Relaxed structures: amorphous As21Te50Se29

A learned potential made each cell by melting and quenching, and DFT then relaxed it at 0 K.

A cell of the glass, with its volume free (As20Se28Te48), relaxed in r2SCAN+rVV10:
96
Lattice="14.698 0 0 0 14.698 0 0 0 14.698" pbc="T T T"
Te 12.72 2.106 0.427
Te 13.108 5.29 0.459
Te 8.979 14.359 0.829
As 1.928 2.689 0.908
Te 7.183 2.809 0.859
Te 2.358 12.847 1.161
Te 13.178 7.974 1.263
Te 9.988 11.745 1.299
Te 5.248 4.932 1.592
Te 10.442 8.302 1.706
Te 3.14 7.333 1.989
Se 13.745 12.795 1.961
Se 6.558 9.46 2.089
Te 14.499 3.144 2.45
Se 3.389 3.518 2.711
As 4.383 9.65 2.817
Se 2.29 0.047 2.864
As 4.792 0.172 3.017
As 11.605 13.134 3.015
As 7.176 12.228 3.168
Se 7.974 14.635 3.191
Te 11.162 1.553 3.741
Se 9.542 5.018 3.768
Te 1.333 11.03 4.112
Se 4.96 12.709 4.077
Se 11.62 3.994 4.341
Te 10.391 8.882 4.37
Te 13.52 9.851 4.411
Se 1.575 7.197 4.493
Se 7.2 7.239 4.797
Se 4.911 1.537 5.038
Se 4.571 9.203 5.251
Se 8.106 11.604 5.309
Te 12.235 12.133 5.355
As 9.417 6.636 5.505
Se 4.31 4.919 5.741
As 2.241 9.198 5.765
Te 10.435 0.23 6.069
Se 0.991 4.02 6.09
Te 7.043 0.766 6.232
As 2.304 5.981 6.503
Se 13.131 6.87 6.547
As 6.008 6.346 6.751
As 6.691 12.886 6.778
Te 2.377 13.164 6.839
Se 7.54 4.511 7.111
As 13.556 4.525 7.101
Te 13.411 1.01 7.243
Te 2.612 1.042 7.721
Te 10.68 9.634 7.925
Se 8.507 13.276 8.32
Te 11.15 2.031 8.507
Se 14.575 10.62 8.474
As 6.122 3.441 8.776
As 9.08 7.794 8.839
Te 2.479 10.977 8.788
As 12.602 7.174 8.885
Te 5.848 10.743 9.104
Se 10.55 5.931 9.221
As 14.264 12.871 9.232
Te 0.477 1.574 9.442
Se 14.029 5.185 9.414
Se 11.87 12.883 9.443
Te 2.729 4.831 9.946
Se 8.042 2.745 10.021
Te 5.34 5.685 10.022
Te 2.434 8.119 10.086
As 11.732 10.607 10.216
As 7.238 12.692 10.392
Se 5.574 14.464 10.44
Te 12.368 2.949 10.878
Te 3.364 2.32 11.078
As 8.98 8.495 11.287
Te 6.257 9.045 11.296
Se 9.593 10.852 11.318
As 7.007 1.275 11.736
Te 0.259 7.999 11.696
Te 0.423 12.455 11.838
Se 8.939 14.509 11.87
Te 11.487 0.74 12.399
Te 7.793 5.565 12.479
Se 11.742 5.763 12.791
Te 11.335 8.221 12.838
Se 13.112 11.491 13.074
Te 6.613 11.537 13.291
Te 4.244 3.653 13.443
Te 3.832 10.766 13.429
Te 14.365 0.38 13.475
Te 3.387 13.973 13.533
Te 1.671 4.69 13.942
Te 3.932 7.878 13.953
Te 1.214 9.181 14.009
Te 6.887 7.421 14.42
Te 9.254 4.274 14.503
Te 6.08 14.036 14.49
As 12.643 13.366 14.582

A cell of the glass, with its volume free (As22Se30Te52), relaxed in r2SCAN+rVV10:
104
Lattice="15.0809 0 0 0 15.0809 0 0 0 15.0809" pbc="T T T"
Se 0.384 11.138 0.069
As 2.782 11.169 0.372
Se 2.617 14.907 0.529
Se 10.174 14.484 0.582
Te 0.437 3.234 0.806
Se 11.289 6.488 0.752
Te 4.366 8.36 0.894
Te 1.365 5.86 1.13
As 11.807 1.096 1.194
Te 7.746 2.211 1.442
Te 8.869 5.881 1.379
Te 5.428 13.667 1.505
Te 5.586 5.878 1.957
Se 13.738 8.687 1.967
Te 12.177 11.973 2.242
Te 14.487 13.72 2.205
Te 5.271 3.01 2.294
Te 9.875 9.857 2.282
Se 2.995 12.169 2.574
As 14.365 6.443 2.667
As 11.575 7.869 2.693
Se 7.447 12.653 2.682
Se 9.245 4.4 3.477
Te 13.406 3.319 3.617
Se 9.737 0.502 3.746
Te 0.697 1.822 3.676
Te 3.76 9.961 3.763
As 7.505 14.598 4.208
Te 2.63 3.833 4.364
Se 7.197 8.925 4.441
Se 0.036 10.539 4.632
Te 4.183 6.556 4.707
Se 0.435 7.187 4.679
Te 4.148 0.091 4.803
Te 9.53 9.844 5.13
As 8.726 6.015 5.184
Se 11.825 12.112 5.199
As 14.163 12.577 5.446
Te 11.494 0.094 5.527
As 0.87 5.147 5.878
Te 12.238 2.808 6.04
Se 7.866 13.209 6.113
Te 6.325 5.42 6.191
Se 7.294 1.837 6.258
Te 2.133 14.078 6.339
Te 3.69 11.067 6.351
Te 0.039 0.925 6.458
As 6.407 8.501 6.646
As 1.21 10.03 6.73
As 4.96 1.623 6.842
Se 12.297 6.403 6.941
Se 9.235 4.507 7.031
Te 2.75 6.393 7.24
Te 13.079 8.745 7.832
Se 8.313 9.084 7.772
As 7.792 14.992 7.781
Te 14.896 11.885 7.989
Te 10.499 12.444 8.297
Te 1.892 2.371 8.429
As 10.338 6.229 8.359
Se 5.49 15.029 8.523
Te 14.631 3.62 9.362
Se 10.583 2.697 9.543
Te 7.934 12.239 9.497
Te 3.816 12.045 9.67
Te 2.372 9.612 9.788
Se 7.645 5.652 9.928
As 11.574 4.785 10.041
Te 0.207 6.203 10.044
Te 11.326 9.119 9.951
Te 13.342 15.061 10.139
Te 12.184 12.581 10.481
Te 4.184 6.389 10.606
Te 5.907 8.762 10.586
Te 3.424 3.315 10.728
Te 2.516 14.383 10.724
As 6.975 3.589 11.033
Te 15.076 9.73 11.152
As 11.413 1.255 11.362
As 8.359 7.175 11.612
Te 8.007 13.91 11.661
Se 10.52 5.646 12.176
Te 12.078 7.741 12.233
Te 1.637 1.904 12.335
Se 0.744 5.908 12.519
Te 5.218 10.643 12.501
Se 8.747 3.1 12.554
Te 1.122 12.945 12.651
Te 12.965 2.796 12.852
As 3.084 6.685 12.963
Se 5.193 1.251 13.173
Se 9.029 12.218 13.275
As 6.63 4.141 13.414
Se 7.136 6.53 13.529
As 11.115 13.398 13.721
Te 0.358 8.885 13.791
As 3.311 13.231 14.03
Se 3.89 4.793 14.108
As 3.2 2.043 14.528
Te 7.022 0.249 14.642
Se 12.138 11.438 14.714
Se 11.329 2.982 14.794
Te 6.421 9.811 14.885
Te 13.95 0.215 15.05

A cell of the glass, with its volume free (As20Se28Te48), relaxed in r2SCAN+rVV10:
96
Lattice="14.7729 0 0 0 14.7729 0 0 0 14.7729" pbc="T T T"
Te 1.978 3.407 0.399
Se 9.665 5.875 0.378
Te 10.094 1.795 0.462
Te 6.123 4.764 0.539
As 12.658 12.939 0.469
As 4.531 10.319 0.597
As 8.299 10.914 0.596
As 0.753 7.377 0.778
Te 8.016 7.594 1.316
Te 12.719 1.778 1.391
Se 4.038 7.968 1.392
Se 1.592 0.532 1.476
Te 13.112 6.335 1.478
Se 14.454 11.738 1.533
Se 6.383 10.791 2.111
Te 11.764 8.893 2.521
Te 11.179 13.332 2.64
Se 2.75 10.846 3.011
Te 9.681 11.063 2.962
Te 4.465 14.49 2.968
Te 6.053 3.569 3.098
Te 0.043 4.258 3.153
Te 9.651 3.711 3.45
Te 7.212 14.662 3.362
As 3.757 8.689 3.66
Te 8.071 7.277 4.061
Se 14.517 0.435 4.246
Te 12.038 1.728 4.195
Se 1.63 7.627 4.286
As 2.183 5.279 4.396
Te 5.717 5.848 4.619
Te 13.246 10 4.554
As 3.589 12.453 4.65
Te 11.196 5.544 4.904
Se 5.766 11.644 5.226
As 13.221 3.889 5.297
Te 6.723 1.416 5.7
As 8.682 3.225 5.915
Se 2.668 0.802 6.541
Se 1.221 4.649 6.486
As 0.32 0.314 6.567
As 9.751 8.997 6.564
Se 0.379 12.594 6.619
Se 9.321 12.935 6.554
Se 10.433 1.92 6.813
Te 12.346 8.621 6.763
Se 2.736 10.073 6.815
Te 11.863 12.861 6.883
Se 6.07 8.46 7.174
As 5.015 10.65 7.31
Te 3.468 4.046 7.575
As 8.605 10.965 7.68
As 2.236 12.169 8.051
Se 9.527 7.58 8.471
Te 6.563 3.038 8.745
Te 3.75 6.544 8.692
Te 12.668 4.233 8.814
Te 12.441 14.688 8.831
Se 6.088 13.649 8.953
Te 2.52 0.405 9.182
Te 9.993 3.515 9.315
Te 0.042 7.48 9.406
Te 0.288 2.184 9.5
As 6.638 8.945 9.55
As 7.511 0.772 9.697
Se 9.93 11.167 9.66
Se 4.359 9.446 10.206
Te 13.755 10.803 10.18
Se 1.436 11.326 10.233
As 10.547 8.898 10.264
Se 2.066 6.427 10.619
As 6.972 6.707 10.576
Te 12.769 6.155 10.83
Te 6.555 12.514 11.153
Te 12.847 13.271 11.179
Te 5.334 3.328 11.438
Se 6.654 1.136 11.923
Te 9.989 4.64 11.913
Te 8.746 8.129 12.055
Se 5.25 6.48 12.231
Se 4.223 12.683 12.197
Te 2.65 0.674 12.281
Te 0.761 2.701 12.282
As 4.184 8.657 12.445
Te 10.766 2.035 12.625
Te 10.028 13.144 12.822
Te 14.624 8.619 13.432
Se 6.063 9.704 13.536
Se 1.383 5.694 13.959
Te 11.311 11.018 14.005
Te 11.584 7.406 14.093
Te 0.866 11.264 14.126
Te 4.637 2.66 14.349
As 2.119 13.927 14.497
Se 8.109 13.201 14.713
Te 4.748 13.471 14.722

A cell of the glass, with its volume free (As22Se30Te52), relaxed in r2SCAN+rVV10:
104
Lattice="15.055 0 0 0 15.055 0 0 0 15.055" pbc="T T T"
Te 11.874 12.681 0.124
As 10.672 5.896 0.176
Te 3.689 12.313 0.268
Te 8.712 9.273 0.436
Se 11.022 3.702 1.081
Te 14.563 5.031 1.053
Se 2.307 2.232 1.21
Te 11.347 0.043 1.375
Se 4.355 5.23 1.588
Se 5.645 0.173 1.774
Se 7.514 3.279 1.821
Te 2.536 8.578 1.751
As 14.125 11.836 1.959
Te 8.942 11.539 2.065
As 7.888 0.884 2.166
Se 9.28 6.448 2.176
Se 14.484 14.164 2.228
Se 6.026 8.546 2.691
Te 0.48 2.551 2.949
As 9.561 4.205 3.006
Te 13.031 8.363 2.972
As 1.81 13.984 3.004
As 4.182 6.992 3.2
Te 0.016 6.53 3.311
Te 5.209 3.657 3.567
Te 3.662 10.405 3.679
Te 11.023 11.024 3.802
Te 1.176 11.696 4.175
Se 12.075 5.079 4.643
Te 4.646 14.388 4.593
Te 1.689 0.784 4.843
As 11.331 7.371 4.803
Te 7.509 8.555 4.797
Te 6.629 12.367 4.83
Te 2.816 4.388 5.149
Te 9.867 1.737 5.346
Te 7.492 5.229 5.31
Se 13.227 14.943 5.68
Te 7.246 2.471 5.94
Se 9.934 10.257 6.112
Te 4.677 8.56 6.29
Se 13.465 11.305 6.294
Se 14.315 2.876 6.519
As 11.806 13.105 6.485
Se 3.349 13.291 6.616
Te 8.464 14.142 6.616
As 11.116 4.046 6.658
Se 12.723 7.725 6.732
Te 2.042 7.592 6.836
Se 9.324 5.515 7.214
Te 4.232 3.716 7.397
As 11.917 9.857 7.505
As 13.15 1.048 7.79
As 14.603 4.813 7.923
Te 7.008 12.061 7.879
Te 6.117 6.962 8.176
As 1.584 1.813 8.385
As 4.775 13.652 8.489
Te 1.181 11.664 8.586
Se 12.023 13.421 8.835
As 3.854 5.773 9.037
Se 14.996 0.191 9.086
Se 9.276 8.829 9.106
Te 1.142 8.975 9.08
Te 9.682 15.015 9.193
Te 12.376 4.658 9.36
Se 1.023 3.867 9.615
As 3.637 11.673 9.579
Te 7.562 1.931 9.941
Te 3.382 1.055 10.19
Te 12.833 7.353 10.193
Se 5.344 4.405 10.417
Te 6.517 8.656 10.419
Te 8.028 13.043 10.613
As 10.502 8.384 11.048
Te 12.361 10.438 11.298
Se 4.119 8.006 11.386
Te 9.791 3.113 11.547
Te 8.827 5.692 11.597
As 1.94 14.443 11.682
Se 3.337 12.455 11.815
Te 11.975 0.423 12.05
Te 6.464 0.565 12.162
As 3.996 4.162 12.375
Te 0.034 6.576 12.482
Se 0.767 9.022 12.519
Te 6.38 11.303 12.581
Se 12.035 4.314 12.887
Se 0.185 2.636 12.997
Te 9.03 10.661 13.149
Te 13.658 13.612 13.167
Te 4.789 6.546 13.379
Te 5.951 2.91 13.634
As 12.949 2.296 13.743
Se 2.848 0.206 13.757
Se 12.33 9.737 13.76
Se 8.482 5.898 14.121
As 14.609 9.252 14.542
As 0.835 1.066 14.742
Te 1.817 5.892 14.687
Te 4.23 9.676 14.755
Te 9.077 0.441 14.874
Se 0.45 11.469 15.042
Te 6.281 13.287 14.952

A cell of the glass, with its volume free (As20Se28Te48), relaxed in r2SCAN+rVV10:
96
Lattice="14.6968 0 0 0 14.6968 0 0 0 14.6968" pbc="T T T"
Te 2.185 11.176 0.019
Te 5.798 8.791 0.264
Te 12.676 11.678 0.296
Te 5.558 4.798 0.495
Te 2.633 7.057 0.565
Se 5.346 12.736 0.607
As 11.326 4.905 0.673
Te 1.31 0.505 0.999
Te 10.025 0.725 1.127
As 8.595 6.907 1.527
Te 8.454 9.681 1.45
Se 7.854 4.125 1.692
Te 3.813 1.011 2.145
Se 10.951 6.838 2.114
Se 12.136 3.234 2.179
Te 3.935 3.744 2.471
Te 14.28 11.295 2.529
Te 14.62 3.697 2.726
Se 4.381 10.356 2.902
Te 8.022 0.857 3.075
Se 13.295 0.041 3.38
Te 2.208 8.577 3.388
Te 10.505 12.286 3.403
Se 7.382 7.106 3.629
Te 14.184 7.668 3.94
As 7.294 4.725 3.976
As 13.038 12.621 4.466
As 5.672 10.009 4.832
Se 6.422 12.33 4.848
Se 9.571 4.286 4.878
Te 14.625 5.187 5.012
Te 9.618 10.268 5.114
Te 9.522 14.602 5.245
As 12.95 1.523 5.286
Te 1.291 12.36 5.395
Te 5.734 1.592 5.498
Te 10.545 6.507 5.457
As 1.772 9.761 5.693
Te 3.727 5.974 5.763
Se 0.577 1.734 6.033
Te 4.341 14.055 6.366
Se 3.981 9.949 6.621
As 8.169 12.167 6.553
Se 12.324 14.69 7.021
Te 8.074 1.764 7.092
Te 12.835 10.292 7.073
As 5.612 7.136 7.298
Te 3.602 3.829 7.443
Se 7.056 5.172 7.68
As 0.187 0.292 7.903
Te 7.518 9.945 8.092
Te 0.458 11.466 8.143
Te 9.963 6.9 8.174
As 10.955 11.887 8.155
As 12.953 3.319 8.379
Te 2.934 0.702 8.528
Te 1.425 7.372 8.48
Te 12.72 7.35 8.609
Te 6.646 13.921 8.569
Te 1.26 4.652 8.948
Te 10.656 2.077 9.028
Se 4.759 6.958 9.522
Te 5.505 11.554 9.514
As 9.768 10.173 9.607
Se 14.293 1.842 9.721
As 6.603 5.328 10.028
Se 12.214 12.849 10.003
Se 8.94 13.859 9.979
Se 5.643 3.075 10.13
Te 2.909 13.214 10.25
Te 13.013 5.13 10.269
Te 9.429 4.12 10.543
Te 0.364 10.607 11.109
Se 8.858 11.827 11.134
Te 1.194 7.965 11.235
Te 12.261 10.838 11.535
Se 5.917 0.117 12.159
Se 2.586 2.15 12.336
Se 0.245 13.981 12.27
As 6.165 2.525 12.419
Se 8.607 2.935 12.633
Se 3.658 10.81 12.622
Te 9.826 7.293 12.917
Se 12.463 7.268 12.906
Se 6.595 7.618 12.933
Te 3.097 5.532 12.958
Se 14.103 3.803 13.339
As 2.358 14.615 13.302
As 5.839 11.126 13.594
Se 9.602 9.672 13.828
As 1.729 3.52 14.094
Te 13.164 14.265 14.123
Te 8.988 13.411 14.238
As 6.652 14.595 14.44
Te 0.666 8.886 14.453
As 13.504 5.787 14.599

A cell of the glass, with its volume free (As22Se30Te52), relaxed in r2SCAN+rVV10:
104
Lattice="15.1641 0 0 0 15.1641 0 0 0 15.1641" pbc="T T T"
Se 4.857 2.364 0.01
As 10.805 0.673 0.089
Se 13.089 5.617 0.127
As 13.62 11.761 0.125
Te 8.08 12.504 0.153
Te 3.009 0.557 0.277
Te 7.241 15.116 0.443
As 3.456 4.205 0.587
As 12.5 3.377 0.869
Te 10.398 12.417 1.659
Te 8.089 3.313 1.779
Te 8.095 6.092 1.798
Te 15.015 15.108 1.956
As 10.672 6.631 2.106
Se 10.447 9.035 2.071
As 15.072 2.549 2.395
Se 0.935 5.625 2.35
Se 5.725 14.665 2.412
Se 11.154 0.756 2.478
Te 13.562 8.632 2.599
Se 3.962 10.985 2.559
Te 4.626 5.196 2.826
Te 1.126 8.139 2.845
As 6.307 11.602 3.144
As 11.444 3.084 3.176
Se 0.707 12.028 3.447
Te 6.885 9.011 3.503
Se 1.991 2.46 3.654
Te 6.09 2.977 3.764
As 3.133 14.182 3.831
Te 7.748 0.1 4.246
As 2.266 4.809 4.179
Te 9.32 11.934 4.216
Se 13.581 2.733 4.311
As 9.42 9.257 4.286
As 0.664 14.275 4.312
Se 11.174 6.089 4.422
As 3.03 11.81 4.618
As 13.217 7.303 4.918
Se 4.375 8.287 5.49
Te 14.164 10.792 5.462
Se 5.761 11.997 5.524
Se 4.037 0.23 5.709
Se 7.607 6.237 5.807
Te 11.674 13.562 5.767
Se 12.196 9.033 6.227
As 6.161 14.33 6.213
Te 8.974 4.135 6.34
Te 9.835 0.427 6.428
Te 1.982 7.84 6.444
Te 13.818 14.927 6.995
Te 12.55 4.039 7.254
Te 0.194 4.363 7.281
Te 6.981 2.563 7.487
Te 8.475 10.042 7.547
Te 0.076 12.19 7.625
Se 4.208 5.102 7.686
As 4.254 7.507 7.797
Te 7.652 7.456 8.077
Te 2.258 1.827 8.321
Te 4.48 12.972 8.724
Te 10.936 10.176 8.832
Te 1.81 9.985 8.853
As 6.214 4.615 8.981
Te 14.674 8.228 9.284
Te 4.552 0.629 9.358
Te 12.701 0.214 9.528
Te 11.553 6.838 9.546
Se 12.145 4.264 9.721
Te 0.491 5.69 9.667
Se 6.785 12.731 9.841
Te 9.033 0.87 10.091
Te 9.966 12.002 10.771
Te 15.036 14.758 10.827
Te 1.104 2.07 10.899
Te 4.851 3.471 10.926
Se 1.848 11.566 11.003
Te 9.105 3.496 11.056
Se 13.465 11.389 11.057
Se 3.842 7.53 11.451
As 6.367 14.332 11.636
Te 8.199 7.48 11.906
Te 12.385 7.597 12.08
As 0.153 10.558 12.425
As 11.646 10.745 12.511
Te 8.924 14.575 12.473
As 4.079 9.59 12.737
Te 6.991 3.303 12.751
As 2.771 5.876 12.831
Te 7.71 10.037 12.786
Te 3.194 14.757 12.914
Te 13.866 4.696 12.969
Se 5.024 12.936 13.075
Te 10.191 6.691 13.597
Te 13.07 0.302 13.763
Se 1.056 7.273 13.82
Se 0.34 12.439 13.935
Te 14.989 2.35 13.984
Se 11.731 12.732 14.001
Se 5.824 9.31 14.393
Se 4.535 5.896 14.46
Se 13.313 9.531 14.619
Se 10.479 3.026 14.767
Te 2.458 9.133 14.795
